Relaxed surfaces of In3TeSe3 (R-3)

Miller indices refer to the conventional cell with roughly a = 7.1 Å, c = 30.6 Å. A slab's termination, or an adsorbate's site, needn't be the most stable one. Unless it was free, the lattice is the bulk crystal's, which may come from another functional.

A (0001) slab with H added as an adsorbate (1 H, 6 In, 6 Se and 2 Te atoms), relaxed in RPBE with the first 8 atoms held:
15
Lattice="6.9951 0 0 -3.4976 6.058 0 0 0 21.1565" pbc="T T F"
Se 2.218 0 5.797
Se -1.109 1.921 5.797
Se 2.388 4.137 5.797
In 4.526 0 7.133
In 1.234 2.138 7.133
In -2.263 3.92 7.133
Te 3.498 2.019 9.329
Te 0 4.039 9.328
H 3.821 5.474 10.417
In 2.509 4.202 11.402
In -1.431 5.962 11.402
In 5.712 2.172 11.793
Se 1.2 2.084 12.708
Se 1.052 6.037 12.715
Se 4.6 4.102 13.173

A (0001) slab with H added as an adsorbate (1 H, 6 In, 6 Se and 2 Te atoms), relaxed in RPBE with the first 8 atoms held:
15
Lattice="6.9951 0 0 -3.4976 6.058 0 0 0 21.1565" pbc="T T F"
Se 2.218 0 5.797
Se -1.109 1.921 5.797
Se 2.388 4.137 5.797
In 4.526 0 7.133
In 1.234 2.138 7.133
In -2.263 3.92 7.133
Te 3.498 2.019 9.329
Te 0 4.039 9.328
In -1.104 6.003 11.317
In 2.188 4.005 11.543
In 5.649 2.22 11.618
Se 4.605 0.077 12.887
Se 4.497 4.272 12.923
Se 0.959 2.186 13.247
H 0.571 3.312 14.149

A (0001) slab (6 In, 6 Se and 2 Te atoms), relaxed in RPBE with the first 8 atoms held:
14
Lattice="6.9951 0 0 -3.4976 6.058 0 0 0 21.1565" pbc="T T F"
Se 2.218 0 5.797
Se -1.109 1.921 5.797
Se 2.388 4.137 5.797
In 4.526 0 7.133
In 1.234 2.138 7.133
In -2.263 3.92 7.133
Te 3.498 2.019 9.329
Te 0 4.039 9.328
In 2.449 0.019 11.513
In 2.233 3.935 11.53
In 5.744 2.145 11.556
Se 4.748 0.011 12.879
Se 1.093 1.936 12.876
Se 4.581 4.155 12.858

A (0001) slab with OH added as an adsorbate (1 H, 6 In, 1 O, 6 Se and 2 Te atoms), relaxed in RPBE with the first 8 atoms held:
16
Lattice="6.9951 0 0 -3.4976 6.058 0 0 0 21.1565" pbc="T T F"
Se 2.218 0 5.797
Se -1.109 1.921 5.797
Se 2.388 4.137 5.797
In 4.526 0 7.133
In 1.234 2.138 7.133
In -2.263 3.92 7.133
Te 3.498 2.019 9.329
Te 0 4.039 9.328
In 2.242 3.851 11.476
In -0.953 6.046 11.477
Se -2.441 4.235 12.809
Se 1.438 1.885 13.057
Se 1.152 5.757 13.057
In -1.175 2.039 13.554
O -1.32 2.288 15.57
H 6.076 1.551 16.061

A (0001) slab with OH added as an adsorbate (1 H, 6 In, 1 O, 6 Se and 2 Te atoms), relaxed in RPBE with the first 8 atoms held:
16
Lattice="6.9951 0 0 -3.4976 6.058 0 0 0 21.1565" pbc="T T F"
Se 2.218 0 5.797
Se -1.109 1.921 5.797
Se 2.388 4.137 5.797
In 4.526 0 7.133
In 1.234 2.138 7.133
In -2.263 3.92 7.133
Te 3.498 2.019 9.329
Te 0 4.039 9.328
H -0.233 0.412 9.753
O -3.268 5.673 10.072
In 2.1 0.097 11.353
In 2.382 4.296 11.357
In -1.301 2.274 11.787
Se 4.528 0.1 12.747
Se 1.167 2.197 12.751
Se -2.459 4.283 13.002

A (0001) slab with O added as an adsorbate (6 In, 1 O, 6 Se and 2 Te atoms), relaxed in RPBE with the first 8 atoms held:
15
Lattice="6.9951 0 0 -3.4976 6.058 0 0 0 21.1565" pbc="T T F"
Se 2.218 0 5.797
Se -1.109 1.921 5.797
Se 2.388 4.137 5.797
In 4.526 0 7.133
In 1.234 2.138 7.133
In -2.263 3.92 7.133
Te 3.498 2.019 9.329
Te 0 4.039 9.328
In 2.454 0.145 11.391
In 2.144 4.007 11.389
O 4.176 4.881 11.515
In -1.205 2.089 11.755
Se 1.228 1.979 12.914
Se 1.172 5.986 12.915
Se -2.331 4.045 13.166

A (0001) slab with O added as an adsorbate (6 In, 1 O, 6 Se and 2 Te atoms), relaxed in RPBE with the first 8 atoms held:
15
Lattice="6.9951 0 0 -3.4976 6.058 0 0 0 21.1565" pbc="T T F"
Se 2.218 0 5.797
Se -1.109 1.921 5.797
Se 2.388 4.137 5.797
In 4.526 0 7.133
In 1.234 2.138 7.133
In -2.263 3.92 7.133
Te 3.498 2.019 9.329
Te 0 4.039 9.328
In 5.708 2.125 11.43
In -1.021 6.008 11.427
In 2.378 4.122 11.524
Se 4.691 0.092 12.851
Se -2.27 4.113 12.854
Se 0.855 1.487 12.982
O 1.733 2.997 13.216

A (0001) slab with O added as an adsorbate (6 In, 1 O, 6 Se and 2 Te atoms), relaxed in RPBE with the first 8 atoms held:
15
Lattice="6.9951 0 0 -3.4976 6.058 0 0 0 21.1565" pbc="T T F"
Se 2.218 0 5.797
Se -1.109 1.921 5.797
Se 2.388 4.137 5.797
In 4.526 0 7.133
In 1.234 2.138 7.133
In -2.263 3.92 7.133
Te 3.498 2.019 9.329
Te 0 4.039 9.328
O 0 0 10.645
In 2.007 0 11.604
In -1.004 1.738 11.604
In 2.494 4.32 11.604
Se 1.278 2.215 12.891
Se -2.219 3.844 12.891
Se 0.941 6.057 12.891

A (0001) slab with CO added as an adsorbate (1 C, 6 In, 1 O, 6 Se and 2 Te atoms), relaxed in RPBE with the first 8 atoms held:
16
Lattice="6.9951 0 0 -3.4976 6.058 0 0 0 21.1565" pbc="T T F"
Se 2.218 0 5.797
Se -1.109 1.921 5.797
Se 2.388 4.137 5.797
In 4.526 0 7.133
In 1.234 2.138 7.133
In -2.263 3.92 7.133
Te 3.498 2.019 9.329
Te 0 4.039 9.328
In -1.235 2.139 11.525
In 2.264 3.918 11.523
In -1.029 6.056 11.522
Se 1.109 1.919 12.857
Se -2.389 4.137 12.86
Se 1.28 6.057 12.856
O -1.037 1.955 16.861
C 6.101 0.925 17.328
